Relaxed structures from a DFT study of the CsCl-type NiAl(110) / about 10 Å of melt-quenched Ti2ON / CsCl-type NiAl(110) junction

They can include metastable forms and reference structures, such as a clean host or a free molecule. Learned potentials proposed many of the starting structures, and made any amorphous part.

One of the parted halves (40 Al and 40 Ni atoms), relaxed in r2SCAN with the first 32 atoms held:
80
Lattice="9.9204 0 0 3.3068 9.353 0 0 0 42" pbc="T T F"
Ni 1.653 1.169 6.5
Al 4.133 1.169 6.5
Ni 6.614 1.169 6.5
Al 9.094 1.169 6.5
Al 2.48 3.507 6.5
Ni 4.96 3.507 6.5
Al 7.44 3.507 6.5
Ni 9.92 3.507 6.5
Ni 3.307 5.846 6.5
Al 5.787 5.846 6.5
Ni 8.267 5.846 6.5
Al 10.747 5.846 6.5
Al 4.133 8.184 6.5
Ni 6.614 8.184 6.5
Al 9.094 8.184 6.5
Ni 11.574 8.184 6.5
Ni 0 0 8.525
Al 2.48 0 8.525
Ni 4.96 0 8.525
Al 7.44 0 8.525
Al 0.827 2.338 8.525
Ni 3.307 2.338 8.525
Al 5.787 2.338 8.525
Ni 8.267 2.338 8.525
Ni 1.653 4.676 8.525
Al 4.133 4.676 8.525
Ni 6.614 4.676 8.525
Al 9.094 4.676 8.525
Al 2.48 7.015 8.525
Ni 4.96 7.015 8.525
Al 7.44 7.015 8.525
Ni 9.92 7.015 8.525
Al 4.133 1.17 10.541
Al 9.093 1.169 10.541
Al 2.48 3.508 10.541
Al 7.44 3.507 10.541
Al 5.787 5.846 10.542
Al 10.747 5.846 10.541
Al 4.133 8.185 10.541
Al 9.093 8.184 10.541
Ni 1.653 1.169 10.551
Ni 6.613 1.169 10.551
Ni 4.96 3.508 10.551
Ni 9.92 3.507 10.552
Ni 3.307 5.846 10.551
Ni 8.267 5.846 10.552
Ni 6.613 8.184 10.552
Ni 11.574 8.184 10.551
Ni 4.961 0.001 12.546
Ni 9.92 0.001 12.546
Ni 3.306 2.339 12.546
Ni 8.266 2.338 12.546
Ni 1.653 4.678 12.546
Ni 6.615 4.677 12.546
Ni 4.96 7.015 12.546
Ni 9.92 7.014 12.547
Al 2.48 0 12.578
Al 7.44 0 12.577
Al 0.827 2.338 12.577
Al 5.786 2.339 12.578
Al 4.134 4.677 12.577
Al 9.094 4.677 12.578
Al 2.48 7.015 12.577
Al 7.44 7.016 12.579
Ni 1.653 1.17 14.49
Ni 6.614 1.17 14.49
Ni 4.961 3.509 14.49
Ni 9.922 3.506 14.488
Ni 3.307 5.846 14.488
Ni 8.267 5.847 14.491
Ni 6.613 8.187 14.492
Ni 11.573 8.185 14.489
Al 4.134 1.171 14.668
Al 9.093 1.169 14.669
Al 2.481 3.508 14.668
Al 7.441 3.508 14.669
Al 5.787 5.847 14.667
Al 10.747 5.846 14.668
Al 4.133 8.184 14.667
Al 9.093 8.185 14.668

One of the parted halves (40 Al, 21 N, 40 Ni, 21 O and 42 Ti atoms), relaxed in r2SCAN with the first 32 atoms held:
164
Lattice="9.9204 0 0 3.3068 9.353 0 0 0 42" pbc="T T F"
Ni 2.126 1.454 32.877
Al 4.606 1.454 32.877
Ni 7.086 1.454 32.877
Al 9.566 1.454 32.877
Al 2.953 3.792 32.877
Ni 5.433 3.792 32.877
Al 7.913 3.792 32.877
Ni 10.393 3.792 32.877
Ni 3.78 6.13 32.877
Al 6.26 6.13 32.877
Ni 8.74 6.13 32.877
Al 11.22 6.13 32.877
Al 4.606 8.469 32.877
Ni 7.086 8.469 32.877
Al 9.566 8.469 32.877
Ni 12.047 8.469 32.877
Ni 0.473 0.285 34.902
Al 2.953 0.285 34.902
Ni 5.433 0.285 34.902
Al 7.913 0.285 34.902
Al 1.299 2.623 34.902
Ni 3.78 2.623 34.902
Al 6.26 2.623 34.902
Ni 8.74 2.623 34.902
Ni 2.126 4.961 34.902
Al 4.606 4.961 34.902
Ni 7.086 4.961 34.902
Al 9.566 4.961 34.902
Al 2.953 7.299 34.902
Ni 5.433 7.299 34.902
Al 7.913 7.299 34.902
Ni 10.393 7.299 34.902
N 8.023 0.684 16.241
N 6.586 6.198 16.482
O 4.806 8.455 16.591
N 4.1 0.669 16.662
O 4.338 4.542 16.768
Ti 4.588 6.431 16.822
Ti 2.048 1.039 16.911
Ti 4.369 2.603 16.874
Ti 7.047 8.08 16.884
Ti 12.643 8.902 16.861
Ti 8.506 5.758 16.959
Ti 6.255 0.36 17.245
Ti 8.241 2.332 17.238
N 6.269 2.575 17.227
N 9.063 7.648 17.173
Ti 11.312 4.003 17.379
Ti 6.321 4.544 17.625
Ti 10.883 7.003 17.821
O 0.448 0.827 18.116
N 2.669 2.504 18.059
O 9.843 3.299 18.324
O 4.352 6.651 18.61
O 7.633 1.257 18.72
N 1.925 5.238 18.684
O 6.549 8.185 18.747
N 7.963 5.425 18.814
O 12.307 8.195 18.756
Ti 4.628 8.626 19.067
Ti 3.567 0.914 19.191
O 5.542 0.16 19.341
Ti 8.291 7.461 19.277
Ti 5.984 2.217 19.403
Ti 3.459 3.715 19.432
O 5.54 4.159 19.369
Ti 10.283 1.895 19.845
Ti 9.999 4.785 19.811
Ti 2.717 6.573 19.907
O 10.326 7.084 19.909
Ti 10.904 9.092 19.901
N 1.973 0.714 20.375
Ti 7.273 4.499 20.369
O 1.698 3.365 20.585
N 4.301 2.17 20.746
N 9.115 0.678 20.813
N 8.94 3.305 20.773
O 3.682 5.091 20.889
O 4.188 7.823 20.949
N 7.542 8.018 21.136
O 8.824 5.583 21.384
Ti 7.824 1.929 21.67
Ti 5.234 0.536 21.764
O 6.084 5.181 21.815
Ti 2.566 1.95 21.933
Ti 5.842 8.718 21.937
O 10.448 8.934 22.037
Ti 2.158 4.652 22.127
Ti 10.155 6.828 22.054
Ti 4.908 3.551 22.156
O 12.163 6.724 22.168
Ti 12.659 8.704 22.217
Ti 4.439 6.342 22.299
Ti 7.393 6.544 22.425
Ti 9.449 3.998 22.602
N 6.127 2.156 22.886
O 1.02 0.364 23.056
N 3.714 0.56 23.09
N 1.421 3.193 23.28
N 8.812 2.22 23.398
N 5.806 7.301 23.493
N 8.838 7.434 23.536
N 3.853 5.008 23.575
O 7.849 4.808 23.799
O 12.164 8.57 24.103
Ti 10.411 1.793 24.28
Ti 10.177 8.748 24.299
Ti 4.814 1.596 24.402
Ti 7.337 2.891 24.358
Ti 2.336 6.528 24.359
Ti 7.259 8.348 24.415
Ti 2.905 3.669 24.599
Ti 5.803 5.492 24.56
Ti 4.335 8.28 24.587
Ti 9.182 5.955 24.736
N 6.648 1.144 25.378
Ni 5.38 0.185 26.63
Al 2.893 0.336 26.614
Ni 10.467 7.275 26.648
Ni 2.071 5.034 26.672
Ni 5.506 7.265 26.715
Ni 0.457 0.381 26.801
Al 7.945 0.37 26.761
Al 6.216 2.618 26.832
Al 1.299 2.67 26.825
Ni 3.764 2.654 26.763
Ni 7.116 4.889 26.803
Al 7.939 7.211 26.819
Ni 8.771 2.689 26.862
Al 4.553 4.969 26.873
Al 3.013 7.34 26.864
Al 9.597 4.911 27.063
Al 9.585 8.471 28.749
Ni 2.147 1.439 28.813
Al 4.607 1.433 28.763
Ni 7.091 1.453 28.826
Al 9.574 1.47 28.84
Al 2.949 3.81 28.806
Al 6.257 6.126 28.814
Al 11.239 6.159 28.821
Al 4.639 8.477 28.775
Ni 7.11 8.48 28.775
Ni 12.045 8.503 28.815
Ni 5.425 3.775 28.87
Al 7.903 3.783 28.875
Ni 10.425 3.771 28.935
Ni 3.789 6.152 28.882
Ni 8.719 6.163 28.912
Ni 0.486 0.27 30.848
Al 2.962 0.273 30.837
Ni 5.439 0.284 30.819
Ni 3.787 2.602 30.838
Ni 10.375 7.315 30.841
Al 7.915 0.286 30.854
Al 1.323 2.599 30.877
Al 6.264 2.613 30.864
Ni 8.757 2.621 30.881
Ni 2.116 4.953 30.853
Al 4.595 4.955 30.866
Ni 7.063 4.967 30.872
Al 9.562 4.971 30.883
Al 2.937 7.307 30.859
Ni 5.414 7.299 30.859
Al 7.894 7.322 30.862

One of the parted halves (40 Al, 21 N, 40 Ni, 21 O and 42 Ti atoms, net moment 0.8 μB), relaxed in r2SCAN with the first 32 atoms held:
164
Lattice="9.9204 0 0 3.3068 9.353 0 0 0 42" pbc="T T F"
Ni 2.126 1.454 32.877
Al 4.606 1.454 32.877
Ni 7.086 1.454 32.877
Al 9.566 1.454 32.877
Al 2.953 3.792 32.877
Ni 5.433 3.792 32.877
Al 7.913 3.792 32.877
Ni 10.393 3.792 32.877
Ni 3.78 6.13 32.877
Al 6.26 6.13 32.877
Ni 8.74 6.13 32.877
Al 11.22 6.13 32.877
Al 4.606 8.469 32.877
Ni 7.086 8.469 32.877
Al 9.566 8.469 32.877
Ni 12.047 8.469 32.877
Ni 0.473 0.285 34.902
Al 2.953 0.285 34.902
Ni 5.433 0.285 34.902
Al 7.913 0.285 34.902
Al 1.299 2.623 34.902
Ni 3.78 2.623 34.902
Al 6.26 2.623 34.902
Ni 8.74 2.623 34.902
Ni 2.126 4.961 34.902
Al 4.606 4.961 34.902
Ni 7.086 4.961 34.902
Al 9.566 4.961 34.902
Al 2.953 7.299 34.902
Ni 5.433 7.299 34.902
Al 7.913 7.299 34.902
Ni 10.393 7.299 34.902
N 8.025 0.683 16.239
N 6.597 6.196 16.482
O 4.817 8.459 16.582
N 4.104 0.669 16.661
O 4.342 4.546 16.764
Ti 4.596 6.436 16.821
Ti 2.055 1.039 16.909
Ti 4.366 2.608 16.871
Ti 7.058 8.079 16.882
Ti 12.645 8.903 16.861
Ti 8.513 5.737 16.962
Ti 6.254 0.374 17.247
Ti 8.241 2.333 17.237
N 6.268 2.571 17.226
N 9.064 7.642 17.185
Ti 11.322 4.01 17.374
Ti 6.318 4.54 17.619
Ti 10.885 7.005 17.815
O 0.451 0.829 18.112
N 2.67 2.507 18.058
O 9.842 3.308 18.314
O 4.356 6.656 18.607
O 7.635 1.258 18.716
N 1.932 5.241 18.685
O 6.549 8.188 18.737
N 7.967 5.424 18.814
O 12.31 8.195 18.754
Ti 4.627 8.632 19.071
Ti 3.57 0.915 19.192
O 5.545 0.16 19.341
Ti 8.284 7.455 19.291
Ti 5.985 2.216 19.405
Ti 3.465 3.716 19.432
O 5.546 4.162 19.369
Ti 10.284 1.901 19.842
Ti 10.002 4.79 19.803
Ti 2.725 6.576 19.907
O 10.323 7.087 19.905
Ti 10.908 9.094 19.903
N 1.975 0.716 20.374
Ti 7.274 4.5 20.372
O 1.702 3.367 20.583
N 4.303 2.172 20.748
N 9.117 0.685 20.811
N 8.946 3.309 20.769
O 3.687 5.092 20.888
O 4.191 7.825 20.949
N 7.54 8.025 21.139
O 8.824 5.588 21.382
Ti 7.825 1.935 21.668
Ti 5.236 0.538 21.768
O 6.086 5.183 21.82
Ti 2.568 1.952 21.933
Ti 5.842 8.721 21.941
O 10.451 8.935 22.035
Ti 2.16 4.652 22.124
Ti 10.157 6.828 22.056
Ti 4.912 3.552 22.158
O 12.164 6.724 22.167
Ti 12.656 8.707 22.213
Ti 4.441 6.343 22.3
Ti 7.394 6.547 22.428
Ti 9.451 4.002 22.6
N 6.129 2.157 22.886
O 1.021 0.366 23.056
N 3.715 0.563 23.093
N 1.422 3.195 23.279
N 8.813 2.224 23.396
N 5.807 7.303 23.495
N 8.839 7.437 23.536
N 3.853 5.01 23.575
O 7.852 4.812 23.799
O 12.165 8.57 24.101
Ti 10.411 1.796 24.278
Ti 10.179 8.749 24.3
Ti 4.817 1.598 24.404
Ti 7.338 2.895 24.357
Ti 2.337 6.53 24.357
Ti 7.26 8.35 24.417
Ti 2.906 3.67 24.599
Ti 5.803 5.493 24.559
Ti 4.334 8.283 24.587
Ti 9.184 5.958 24.737
N 6.651 1.145 25.378
Ni 5.382 0.185 26.631
Al 2.896 0.338 26.616
Ni 10.468 7.275 26.647
Ni 2.071 5.034 26.672
Ni 5.505 7.27 26.716
Ni 0.459 0.38 26.8
Al 7.947 0.371 26.761
Al 6.218 2.619 26.832
Al 1.3 2.671 26.825
Ni 3.766 2.656 26.763
Ni 7.116 4.889 26.802
Al 7.938 7.212 26.82
Ni 8.773 2.689 26.862
Al 4.555 4.971 26.873
Al 3.013 7.34 26.864
Al 9.598 4.912 27.063
Al 9.585 8.472 28.749
Ni 2.148 1.441 28.813
Al 4.608 1.434 28.763
Ni 7.092 1.453 28.826
Al 9.575 1.471 28.84
Al 2.95 3.811 28.806
Al 6.257 6.126 28.814
Al 11.24 6.16 28.821
Al 4.64 8.478 28.775
Ni 7.111 8.48 28.777
Ni 12.046 8.503 28.815
Ni 5.426 3.776 28.869
Al 7.904 3.783 28.875
Ni 10.427 3.771 28.935
Ni 3.79 6.153 28.882
Ni 8.72 6.164 28.912
Ni 0.487 0.27 30.848
Al 2.962 0.274 30.837
Ni 5.439 0.284 30.819
Ni 3.788 2.602 30.838
Ni 10.375 7.315 30.841
Al 7.915 0.286 30.854
Al 1.323 2.6 30.877
Al 6.264 2.613 30.864
Ni 8.757 2.621 30.881
Ni 2.116 4.954 30.852
Al 4.595 4.955 30.866
Ni 7.064 4.967 30.872
Al 9.562 4.971 30.883
Al 2.937 7.307 30.859
Ni 5.415 7.3 30.859
Al 7.894 7.322 30.862

One of the parted halves (40 Al, 21 N, 40 Ni, 21 O and 42 Ti atoms), relaxed in r2SCAN with the first 32 atoms held:
164
Lattice="9.9204 0 0 3.3068 9.353 0 0 0 42" pbc="T T F"
Ni 1.653 1.169 6.5
Al 4.133 1.169 6.5
Ni 6.614 1.169 6.5
Al 9.094 1.169 6.5
Al 2.48 3.507 6.5
Ni 4.96 3.507 6.5
Al 7.44 3.507 6.5
Ni 9.92 3.507 6.5
Ni 3.307 5.846 6.5
Al 5.787 5.846 6.5
Ni 8.267 5.846 6.5
Al 10.747 5.846 6.5
Al 4.133 8.184 6.5
Ni 6.614 8.184 6.5
Al 9.094 8.184 6.5
Ni 11.574 8.184 6.5
Ni 0 0 8.525
Al 2.48 0 8.525
Ni 4.96 0 8.525
Al 7.44 0 8.525
Al 0.827 2.338 8.525
Ni 3.307 2.338 8.525
Al 5.787 2.338 8.525
Ni 8.267 2.338 8.525
Ni 1.653 4.676 8.525
Al 4.133 4.676 8.525
Ni 6.614 4.676 8.525
Al 9.094 4.676 8.525
Al 2.48 7.015 8.525
Ni 4.96 7.015 8.525
Al 7.44 7.015 8.525
Ni 9.92 7.015 8.525
Ni 1.665 1.176 10.538
Al 4.142 1.156 10.52
Ni 6.621 1.158 10.533
Al 9.097 1.173 10.541
Al 2.46 3.523 10.548
Ni 4.949 3.502 10.516
Ni 3.294 5.861 10.526
Ni 6.624 8.16 10.529
Al 9.108 8.167 10.547
Ni 11.597 8.18 10.548
Al 7.432 3.52 10.566
Ni 9.9 3.528 10.564
Al 5.784 5.843 10.561
Ni 8.276 5.846 10.563
Al 10.742 5.85 10.569
Al 4.145 8.174 10.555
Ni 3.34 2.317 12.514
Al 5.792 2.354 12.54
Al 10.718 2.352 12.542
Al 4.124 4.665 12.505
Al 5.796 9.313 12.53
Ni 8.273 9.343 12.526
Ni 8.26 2.331 12.581
Ni 6.587 4.714 12.632
Ni 11.54 4.716 12.633
Ni 4.938 6.983 12.636
Al 7.421 7.019 12.591
Ni 9.904 6.993 12.624
Al 12.375 7.036 12.616
Ni 3.329 9.348 12.559
Al 10.75 9.339 12.561
Al 9.086 4.669 12.651
Ni 1.678 1.123 14.453
Ni 6.604 1.207 14.53
Al 2.459 3.394 14.451
Ni 4.977 3.52 14.55
Ni 3.354 5.797 14.481
Al 4.155 1.137 14.558
Al 9.092 1.116 14.586
Al 7.486 3.51 14.59
Ni 8.23 5.895 14.641
Ni 6.575 8.234 14.611
Al 9.031 8.167 14.589
Ni 11.434 8.21 14.643
Ni 9.962 3.389 14.731
Al 4.071 8.144 14.675
Al 5.82 5.897 14.817
Al 10.735 5.851 14.8
N 3.449 4.267 15.806
O 10.819 5.734 16.703
Ti 2.047 0.583 16.765
Ti 6.222 0.576 16.842
Ti 5.774 3.76 16.936
Ti 9.025 4.856 16.856
Ti 3.747 5.804 17.027
N 5.669 5.829 17.036
Ti 7.138 7.182 16.972
Ti 12.327 8.812 16.956
Ti 1.819 3.725 17.068
Ti 9.063 2.126 17.192
O 7.636 3.454 17.366
N 5.231 1.981 17.728
O 8.555 8.555 17.67
N 0.414 0.676 17.782
Ti 9.922 7.102 17.84
N 2.692 2.091 17.911
O 6.016 8.501 17.892
O 3.13 7.424 18.043
N 7.725 0.677 18.168
N 10.01 3.525 18.31
N 2.657 4.789 18.44
N 8.115 6.037 18.443
Ti 4.031 0.584 18.838
Ti 4.043 3.358 18.925
Ti 1.12 1.925 19.22
N 6.058 3.983 19.237
Ti 5.924 5.844 19.228
Ti 6.566 1.99 19.26
Ti 8.106 4.096 19.346
Ti 4.217 8.687 19.311
Ti 10.928 4.797 19.641
Ti 3.116 6.247 19.696
N 10.715 6.965 19.679
Ti 11.405 9.023 19.957
N 2.381 0.479 20.05
O 9.712 0.888 20.26
O 7.97 8.546 20.275
N 4.822 1.841 20.405
Ti 8.774 6.8 20.414
O 1.692 3.232 20.75
O 9.283 4.798 20.796
N 4.296 5.099 20.8
O 6.876 6.285 20.918
N 3.077 7.869 20.884
O 7.447 2.917 20.987
Ti 3.026 1.868 21.339
Ti 5.451 3.525 21.405
Ti 6.329 8.508 21.443
Ti 5.715 0.245 21.627
Ti 11.192 7.087 21.826
N 11.004 9.296 22.003
Ti 2.795 4.551 22.147
Ti 4.321 6.791 22.066
Ti 9.738 0.12 22.158
Ti 10.301 3.981 22.292
N 9.124 7.159 22.441
O 1.981 0.719 22.582
O 9.708 2.185 22.792
N 3.975 2.895 22.812
Ti 7.396 5.87 22.757
Ti 7.794 3.051 22.859
N 5.999 7.404 23.147
N 6.244 4.294 23.386
O 11.292 5.538 23.356
O 8.874 4.577 23.551
O 3.806 5.601 23.7
O 5.547 0.486 23.779
Ti 2.577 2.047 24.05
Ti 5.51 2.53 24.001
Ti 7.633 8.382 23.978
Ti 10.847 9.311 23.975
Ti 4.868 8.837 24.104
Ti 9.603 6.37 24.152
Ti 2.616 7.167 24.389
N 12.852 9.204 24.363
O 7.636 1.902 24.5
Ti 5.6 5.966 24.494
Ti 9.703 1.808 24.662
Ti 2.59 4.428 24.815
O 7.741 6.565 24.783
O 10.683 7.665 25.066
O 1.242 3.012 25.163

One of the parted halves (40 Al, 21 N, 40 Ni, 21 O and 42 Ti atoms, net moment 2 μB), relaxed in r2SCAN with the first 32 atoms held:
164
Lattice="9.9204 0 0 3.3068 9.353 0 0 0 42" pbc="T T F"
Ni 1.653 1.169 6.5
Al 4.133 1.169 6.5
Ni 6.614 1.169 6.5
Al 9.094 1.169 6.5
Al 2.48 3.507 6.5
Ni 4.96 3.507 6.5
Al 7.44 3.507 6.5
Ni 9.92 3.507 6.5
Ni 3.307 5.846 6.5
Al 5.787 5.846 6.5
Ni 8.267 5.846 6.5
Al 10.747 5.846 6.5
Al 4.133 8.184 6.5
Ni 6.614 8.184 6.5
Al 9.094 8.184 6.5
Ni 11.574 8.184 6.5
Ni 0 0 8.525
Al 2.48 0 8.525
Ni 4.96 0 8.525
Al 7.44 0 8.525
Al 0.827 2.338 8.525
Ni 3.307 2.338 8.525
Al 5.787 2.338 8.525
Ni 8.267 2.338 8.525
Ni 1.653 4.676 8.525
Al 4.133 4.676 8.525
Ni 6.614 4.676 8.525
Al 9.094 4.676 8.525
Al 2.48 7.015 8.525
Ni 4.96 7.015 8.525
Al 7.44 7.015 8.525
Ni 9.92 7.015 8.525
Ni 1.664 1.175 10.538
Al 4.142 1.154 10.52
Ni 6.621 1.159 10.53
Al 9.096 1.174 10.543
Al 2.459 3.522 10.549
Ni 4.948 3.499 10.519
Ni 3.293 5.859 10.525
Ni 6.623 8.157 10.525
Al 9.107 8.168 10.547
Ni 11.595 8.182 10.548
Al 7.432 3.519 10.568
Ni 9.9 3.53 10.565
Al 5.783 5.841 10.562
Ni 8.274 5.846 10.563
Al 10.74 5.851 10.571
Al 4.143 8.172 10.554
Ni 3.343 2.313 12.517
Al 5.797 2.345 12.541
Al 10.718 2.353 12.54
Al 4.122 4.662 12.505
Al 5.798 9.308 12.524
Ni 8.274 9.338 12.53
Ni 8.261 2.336 12.59
Ni 6.585 4.712 12.633
Ni 11.537 4.714 12.635
Ni 4.934 6.98 12.637
Al 7.416 7.021 12.588
Ni 9.897 6.996 12.628
Al 12.374 7.032 12.609
Ni 3.328 9.347 12.559
Al 10.748 9.344 12.56
Al 9.083 4.671 12.652
Ni 1.686 1.122 14.437
Ni 6.615 1.207 14.55
Al 2.461 3.392 14.458
Ni 4.982 3.504 14.536
Ni 3.344 5.792 14.477
Al 4.154 1.133 14.558
Al 9.103 1.122 14.588
Al 7.482 3.514 14.608
Ni 8.216 5.904 14.627
Ni 6.567 8.235 14.615
Al 9.033 8.169 14.6
Ni 11.443 8.21 14.62
Ni 9.962 3.392 14.726
Al 4.065 8.143 14.678
Al 5.806 5.894 14.822
Al 10.726 5.853 14.792
N 3.452 4.255 15.822
O 10.785 5.757 16.687
Ti 1.979 0.6 16.76
Ti 8.984 4.895 16.844
Ti 6.137 0.584 16.853
Ti 5.672 3.754 16.925
Ti 12.261 8.82 16.944
Ti 3.697 5.816 17.016
N 5.629 5.829 17.019
Ti 7.081 7.216 16.965
Ti 1.76 3.728 17.063
Ti 8.974 2.129 17.203
O 7.573 3.512 17.255
O 8.476 8.567 17.708
N 0.345 0.691 17.778
N 5.158 1.991 17.757
Ti 9.847 7.119 17.846
N 2.62 2.105 17.92
O 5.946 8.52 17.9
O 3.077 7.436 18.028
N 7.643 0.674 18.171
N 9.941 3.53 18.297
N 2.583 4.796 18.428
N 8.039 6.039 18.441
Ti 3.951 0.595 18.864
Ti 3.974 3.393 18.957
Ti 1.056 1.934 19.221
N 6.019 3.961 19.228
Ti 5.878 5.828 19.191
Ti 6.484 1.959 19.29
Ti 8.048 4.066 19.307
Ti 4.169 8.697 19.3
Ti 10.844 4.816 19.637
Ti 3.058 6.252 19.661
N 10.639 6.974 19.685
Ti 11.35 9.023 19.971
N 2.318 0.503 20.064
O 9.651 0.877 20.256
O 7.902 8.551 20.304
Ti 8.69 6.793 20.432
N 4.74 1.854 20.461
N 4.232 5.052 20.737
O 1.62 3.234 20.76
O 9.172 4.789 20.775
O 6.778 6.272 20.918
N 3.033 7.859 20.865
O 7.39 2.889 20.984
Ti 2.962 1.865 21.388
Ti 5.417 3.529 21.398
Ti 6.269 8.53 21.477
Ti 5.634 0.262 21.662
Ti 11.144 7.055 21.81
Ti 4.322 6.752 21.986
N 10.938 9.268 22.001
Ti 2.722 4.582 22.068
Ti 9.699 0.081 22.153
Ti 10.212 3.98 22.242
N 9.08 7.103 22.447
O 1.896 0.635 22.573
Ti 7.363 5.828 22.736
O 9.678 2.154 22.774
Ti 7.755 2.989 22.861
N 3.773 2.955 22.954
N 5.961 7.347 23.161
N 6.193 4.23 23.344
O 11.253 5.437 23.378
O 8.818 4.517 23.56
O 3.792 5.603 23.61
O 5.49 0.444 23.819
Ti 5.43 2.49 24
Ti 7.597 8.311 23.999
Ti 10.798 9.245 23.971
Ti 9.569 6.305 24.144
Ti 4.794 8.716 24.133
Ti 2.624 1.655 24.155
Ti 2.575 7.095 24.314
N 12.791 9.126 24.341
O 7.617 1.839 24.477
Ti 5.561 5.865 24.469
Ti 9.731 1.727 24.63
Ti 2.775 4.193 24.663
O 7.694 6.485 24.781
O 1.371 2.828 25.098
O 10.671 7.567 25.071

One of the parted halves (40 Al and 40 Ni atoms), relaxed in r2SCAN with the first 32 atoms held:
80
Lattice="9.9204 0 0 3.3068 9.353 0 0 0 42" pbc="T T F"
Al 2.817 2.05 32.859
Ni 5.297 2.05 32.859
Al 7.777 2.05 32.859
Ni 10.257 2.05 32.859
Ni 3.644 4.388 32.859
Al 6.124 4.388 32.859
Ni 8.604 4.388 32.859
Al 11.084 4.388 32.859
Al 4.47 6.726 32.859
Ni 6.95 6.726 32.859
Al 9.431 6.726 32.859
Ni 11.911 6.726 32.859
Ni 5.297 9.065 32.859
Al 7.777 9.065 32.859
Ni 10.257 9.065 32.859
Al 12.737 9.065 32.859
Al 1.164 0.881 34.884
Ni 3.644 0.881 34.884
Al 6.124 0.881 34.884
Ni 8.604 0.881 34.884
Ni 1.99 3.219 34.884
Al 4.47 3.219 34.884
Ni 6.95 3.219 34.884
Al 9.431 3.219 34.884
Al 2.817 5.557 34.884
Ni 5.297 5.557 34.884
Al 7.777 5.557 34.884
Ni 10.257 5.557 34.884
Ni 3.644 7.895 34.884
Al 6.124 7.895 34.884
Ni 8.604 7.895 34.884
Al 11.084 7.895 34.884
Al 1.163 0.88 26.716
Al 6.123 0.88 26.716
Al 4.47 3.218 26.716
Al 9.43 3.218 26.716
Al 2.816 5.557 26.716
Al 7.776 5.557 26.716
Al 6.123 7.895 26.716
Al 11.083 7.895 26.716
Ni 3.643 0.88 26.894
Ni 8.603 0.88 26.894
Ni 1.989 3.218 26.894
Ni 6.95 3.218 26.894
Ni 5.296 5.556 26.894
Ni 10.257 5.556 26.894
Ni 3.643 7.895 26.894
Ni 8.603 7.895 26.894
Al 2.816 2.049 28.806
Ni 5.296 2.049 28.837
Al 7.777 2.049 28.806
Ni 10.257 2.049 28.837
Ni 3.643 4.387 28.837
Al 6.123 4.388 28.806
Ni 8.603 4.388 28.837
Al 11.083 4.388 28.806
Al 4.47 6.726 28.806
Ni 6.95 6.726 28.837
Al 9.43 6.726 28.806
Ni 11.91 6.726 28.837
Ni 5.297 9.064 28.837
Al 7.777 9.064 28.806
Ni 10.257 9.064 28.837
Al 12.737 9.064 28.806
Al 1.163 0.88 30.843
Ni 3.643 0.881 30.832
Al 6.123 0.88 30.843
Ni 8.604 0.88 30.833
Ni 1.99 3.219 30.833
Al 4.47 3.219 30.843
Ni 6.95 3.219 30.833
Al 9.43 3.219 30.843
Al 2.817 5.557 30.843
Ni 5.297 5.557 30.833
Al 7.777 5.557 30.843
Ni 10.257 5.557 30.833
Ni 3.643 7.895 30.833
Al 6.124 7.895 30.843
Ni 8.604 7.895 30.833
Al 11.084 7.895 30.843
